Relaxed point defects in WB (I41/amd)

Each is one defect in a periodic cell, named by the atoms that it adds and removes. Nearby atoms may have rearranged, and its site needn't be the most stable one. Unless it was free, the lattice is the bulk crystal's, which may come from another functional.

V in place of one W atom (B36VW35), relaxed in r2SCAN:
72
Lattice="9.3879 0 0 0 9.3879 0 -4.694 -4.694 8.4454" pbc="T T T"
B 1.541 2.324 0.546
B 4.694 2.347 0.525
B 7.847 2.324 0.546
B 1.567 5.476 0.523
B 4.694 5.476 0.53
B 7.82 5.476 0.523
B 1.541 8.628 0.546
B 4.694 8.605 0.525
B 7.847 8.628 0.546
V 0 0.782 1.211
W 3.129 0.782 1.215
W 6.259 0.782 1.215
W 0 3.918 1.213
W 3.126 3.907 1.214
W 6.261 3.907 1.214
W 0 7.035 1.213
W 3.126 7.045 1.214
W 6.261 7.045 1.214
W -1.552 -0.772 2.993
W 1.552 -0.772 2.993
W 4.694 -0.783 3.006
W -1.552 2.337 2.993
W 1.552 2.337 2.993
W 4.694 2.347 3.006
W -1.565 5.476 3.005
W 1.565 5.476 3.005
W 4.694 5.476 3.007
B 0 0.782 3.678
B 3.125 0.782 3.691
B 6.263 0.782 3.691
B 0 3.909 3.691
B 3.125 3.907 3.692
B 6.263 3.907 3.692
B 0 7.043 3.691
B 3.125 7.045 3.692
B 6.263 7.045 3.692
B -1.564 -2.344 4.745
B 1.564 -2.344 4.745
B 4.694 -2.346 4.75
B -1.562 0.782 4.744
B 1.562 0.782 4.744
B 4.694 0.782 4.747
B -1.564 3.909 4.745
B 1.564 3.909 4.745
B 4.694 3.911 4.75
W 0 -0.785 5.438
W 3.129 -0.782 5.437
W 6.259 -0.782 5.437
W 0 2.35 5.438
W 3.129 2.347 5.437
W 6.259 2.347 5.437
W 0 5.476 5.438
W 3.129 5.476 5.442
W 6.259 5.476 5.442
W -1.57 -2.351 7.23
W 1.57 -2.351 7.23
W 4.694 -2.358 7.241
W -1.565 0.782 7.229
W 1.565 0.782 7.229
W 4.694 0.782 7.226
W -1.57 3.915 7.23
W 1.57 3.915 7.23
W 4.694 3.922 7.241
B 0 -3.912 7.915
B -3.131 -0.789 7.92
B 0 -0.784 7.915
B 3.131 -0.789 7.92
B 0 2.349 7.915
B -3.131 2.354 7.92
B 3.131 2.354 7.92
B -3.151 -3.912 7.962
B 3.151 -3.912 7.962
